Relaxed structures: Si0.09375Ge0.90625/Zn0.6875Cd0.3125S on Ge(110)

Each layer is strained to the substrate's lattice, and an alloy is one quasirandom cell.

A superlattice of the two layers (Cd10Ge58S32Si6Zn22), relaxed in r2SCAN:
128
Lattice="7.9903 0 0 0 11.3 0 0 0 31.2214" pbc="T T T"
Ge 2.01 4.275 0.975
Ge 5.979 4.269 0.957
Ge 7.988 5.663 1.037
Ge 1.931 10.112 1.024
Ge 3.996 0.133 1.066
Si 0.001 0.218 1.139
Ge 3.997 5.681 1.136
Ge 6.061 10.11 1.051
Ge 0.001 7.27 2.931
Si 0.002 1.631 3.02
Ge 3.995 1.651 2.992
Ge 6.028 3.016 3.041
Ge 3.995 7.299 2.98
Ge 1.989 8.707 3.013
Ge 6.003 8.71 3.039
Ge 1.964 3.017 3.057
Ge 0.007 0.219 4.968
Ge 3.991 0.193 4.967
Ge 1.995 4.429 5.046
Ge 5.999 4.451 5.009
Ge 0.007 5.858 4.954
Ge 3.992 5.861 4.976
Ge 1.99 10.086 5.019
Ge 6.002 10.099 5.035
Ge 3.966 1.644 6.949
Ge 0.032 1.626 6.984
Si 1.995 3.029 6.996
Ge 5.998 3.024 6.992
Ge 0.002 7.27 6.955
Ge 3.998 7.282 6.972
Ge 1.99 8.689 7.013
Ge 6.005 8.69 7.015
Ge 3.991 0.213 8.937
Ge 0.007 5.84 8.938
Ge 3.992 5.836 8.939
Si 0.007 0.241 8.956
Ge 1.997 4.412 8.959
Ge 5.997 4.435 8.984
Ge 1.964 10.13 8.99
Ge 6.029 10.142 8.977
Si 0.005 1.601 10.878
Ge 3.994 1.616 10.929
Ge 0.004 7.258 10.93
Ge 3.995 7.271 10.905
Ge 6 8.684 10.946
Ge 1.967 2.998 10.966
Ge 6.026 2.993 10.966
Ge 1.995 8.68 10.965
Ge 0.008 0.25 12.849
Ge 3.992 0.223 12.927
Ge 0.005 5.861 12.935
Ge 3.993 5.855 12.887
Ge 6.003 10.123 12.926
Ge 1.994 4.427 12.976
Ge 5.999 4.444 12.955
Ge 1.992 10.111 12.953
Ge 5.998 8.573 14.821
Ge 0.057 1.534 14.919
Si 2 2.944 14.878
Ge 5.993 2.899 14.872
Ge 1.994 8.555 14.862
Ge 3.943 1.533 14.985
Ge 4.003 7.145 14.953
Ge 7.984 7.143 15.012
Zn 3.988 5.542 16.741
S 5.994 9.913 16.749
Zn 0.034 11.238 16.706
S 2.001 4.106 16.799
Zn 0.007 5.558 16.832
Zn 3.961 11.261 16.805
S 5.986 4.158 16.888
S 1.993 9.793 16.878
S 7.981 1.339 18.598
Zn 1.983 2.575 18.67
Zn 5.99 2.599 18.699
S 3.879 6.846 18.683
Cd 6.011 8.212 18.662
Zn 2.011 8.251 18.704
S 3.989 1.297 18.772
S 0.13 6.788 18.85
S 2.11 9.739 20.523
S 1.882 3.868 20.626
S 6.112 3.9 20.649
S 5.867 9.827 20.611
Zn 0.025 5.307 20.678
Cd 3.984 5.275 20.654
Cd 0.015 11.173 20.652
Zn 3.971 11.2 20.664
S 3.973 1.276 22.591
Zn 1.984 2.595 22.598
Zn 5.984 2.605 22.621
S 7.988 6.653 22.596
Cd 1.984 8.249 22.574
Cd 6.006 8.255 22.583
S 7.989 1.334 22.709
S 3.998 6.735 22.698
S 2.006 4.01 24.48
S 5.976 4.044 24.501
Zn 0.022 5.331 24.533
Zn 3.97 5.332 24.538
S 5.997 9.943 24.475
Zn 0.017 11.177 24.536
Zn 3.971 11.188 24.512
S 1.983 9.837 24.559
S 7.983 1.34 26.341
Zn 1.982 2.59 26.344
Zn 5.983 2.594 26.345
S 3.88 6.832 26.326
Cd 6.008 8.221 26.347
Zn 2.011 8.266 26.336
S 3.981 1.299 26.404
S 0.125 6.768 26.413
S 2.118 9.723 28.16
S 1.881 3.866 28.295
S 6.108 3.912 28.27
Zn 0.027 5.295 28.282
Cd 3.975 5.286 28.34
S 5.866 9.826 28.287
Zn 3.97 11.17 28.288
Cd 0.025 11.131 28.377
S 3.987 1.314 30.215
S 0.003 6.733 30.157
Zn 5.958 2.746 30.318
S 3.993 6.843 30.349
Cd 1.956 8.417 30.346
Zn 2.029 2.735 30.353
Cd 6.036 8.403 30.392
S 0 1.378 30.459
